Relaxed structures: Fm-3m NiSi2(111) on R-3m Bi2Te2Se(0001)

4 cells of NiSi2(111) on 3 of Bi2Te2Se(0001), with [1-10] along [10-10]; the film is strained by −1.9% and −1.9% in the plane and +1.5% along its normal. The learned potential PET-MAD placed the film on the substrate, for up to three pairs of terminations. DFT then relaxed up to 6 Å on each side of the interface, with the rest of the substrate held and the rest of the film rigid, and the same atoms of each slab alone.

The interface (18 Bi, 16 Ni, 9 Se, 32 Si and 18 Te atoms), relaxed in r2SCAN+rVV10:
93
Lattice="0 7.4588 0 -6.4595 -3.7294 0 0 0 56" pbc="T T F"
Te -6.451 -3.725 7.273
Te -4.298 0.005 7.273
Te -2.145 3.734 7.273
Bi -4.3 -2.481 9.028
Bi -6.453 1.248 9.028
Bi -2.147 1.248 9.028
Se -6.455 -1.24 10.879
Se -2.148 -1.24 10.879
Se -4.302 2.49 10.879
Bi -4.306 0 12.716
Bi 0 0 12.716
Bi -2.153 3.729 12.716
Te -4.306 -2.486 14.475
Te -2.153 1.243 14.475
Te 0 4.973 14.475
Te -2.153 -1.243 17.579
Te -4.306 2.486 17.579
Te 0 2.486 17.579
Bi -4.306 0 19.338
Bi 0 0 19.338
Bi -2.153 3.729 19.338
Se -4.306 -2.486 21.184
Se -2.153 1.243 21.184
Se 0 4.973 21.184
Bi -2.153 -1.243 23.031
Bi -4.306 2.486 23.031
Bi 0 2.486 23.031
Te -4.306 0 24.789
Te 0 0 24.789
Te -2.153 3.729 24.789
Te -4.306 -2.486 27.894
Te -2.153 1.243 27.894
Te 0 4.972 27.894
Bi -2.153 -1.243 29.653
Bi -4.306 2.486 29.653
Bi 0 2.486 29.653
Se -4.277 -0.031 31.529
Se -0.008 0.045 31.505
Se -2.167 3.704 31.484
Bi -4.34 -2.46 33.305
Bi -2.144 1.257 33.347
Bi -0.003 4.954 33.336
Te -4.36 2.447 35.138
Te -0.001 2.532 35.146
Te -2.12 6.21 35.123
Si -1.418 3.313 37.847
Si -4.665 -2.275 37.885
Si -1.436 -0.436 37.864
Si -4.658 1.456 37.866
Ni -3.598 -0.401 38.648
Ni -0.339 5.176 38.646
Ni -0.364 1.416 38.655
Ni -3.566 3.331 38.654
Si -5.753 -0.435 39.36
Si -2.509 1.458 39.359
Si -5.719 3.307 39.367
Si -2.497 5.196 39.355
Si -3.591 -0.41 40.916
Si -0.358 1.429 40.921
Si -3.573 3.317 40.922
Si -0.347 5.175 40.914
Ni -5.746 -0.429 41.739
Ni -2.508 1.449 41.747
Ni -5.724 3.305 41.748
Ni -2.502 5.188 41.737
Si -4.655 -2.283 42.53
Si -1.423 -0.414 42.53
Si -4.66 1.437 42.531
Si -1.434 3.316 42.53
Si -5.74 -0.426 44.068
Si -2.51 1.438 44.068
Si -5.74 3.303 44.068
Si -2.51 5.168 44.068
Ni -4.664 -2.291 44.853
Ni -1.434 -0.426 44.853
Ni -4.664 1.438 44.853
Ni -1.434 3.303 44.853
Si -3.587 -0.425 45.681
Si -0.357 1.439 45.681
Si -3.587 3.304 45.681
Si -0.357 5.168 45.681
Si -4.663 -2.291 47.221
Si -1.433 -0.426 47.221
Si -4.663 1.438 47.221
Si -1.433 3.303 47.221
Ni -3.587 -0.427 47.976
Ni -0.357 1.438 47.976
Ni -3.587 3.303 47.976
Ni -0.357 5.168 47.976
Si -5.74 -0.424 48.763
Si -2.51 1.44 48.763
Si -5.74 3.305 48.763
Si -2.51 5.17 48.763

The strained slab of Fm-3m NiSi2(111) alone (16 Ni and 32 Si atoms), relaxed in r2SCAN+rVV10:
48
Lattice="0 7.4588 0 -6.4595 -3.7294 0 0 0 24" pbc="T T F"
Si -4.648 -2.282 6.602
Si -1.418 -0.417 6.602
Si -4.648 1.448 6.602
Si -1.418 3.312 6.602
Ni -3.572 -0.418 7.338
Ni -0.342 1.447 7.338
Ni -3.572 3.312 7.338
Ni -0.342 5.176 7.338
Si -5.724 -0.417 8.066
Si -2.495 1.448 8.066
Si -5.724 3.312 8.066
Si -2.495 5.177 8.066
Si -3.573 -0.423 9.619
Si -0.344 1.442 9.619
Si -3.573 3.306 9.619
Si -0.344 5.171 9.619
Ni -5.726 -0.422 10.433
Ni -2.496 1.442 10.433
Ni -5.726 3.307 10.433
Ni -2.496 5.172 10.433
Si -4.648 -2.285 11.232
Si -1.418 -0.42 11.232
Si -4.648 1.444 11.232
Si -1.418 3.309 11.232
Si -5.726 -0.426 12.764
Si -2.496 1.439 12.764
Si -5.726 3.304 12.764
Si -2.496 5.168 12.764
Ni -4.65 -2.291 13.55
Ni -1.42 -0.426 13.55
Ni -4.65 1.439 13.55
Ni -1.42 3.304 13.55
Si -3.573 -0.425 14.378
Si -0.344 1.44 14.378
Si -3.573 3.304 14.378
Si -0.344 5.169 14.378
Si -4.649 -2.29 15.918
Si -1.419 -0.426 15.918
Si -4.649 1.439 15.918
Si -1.419 3.304 15.918
Ni -3.573 -0.426 16.673
Ni -0.343 1.439 16.673
Ni -3.573 3.303 16.673
Ni -0.343 5.168 16.673
Si -5.726 -0.424 17.459
Si -2.496 1.441 17.459
Si -5.726 3.305 17.459
Si -2.496 5.17 17.459
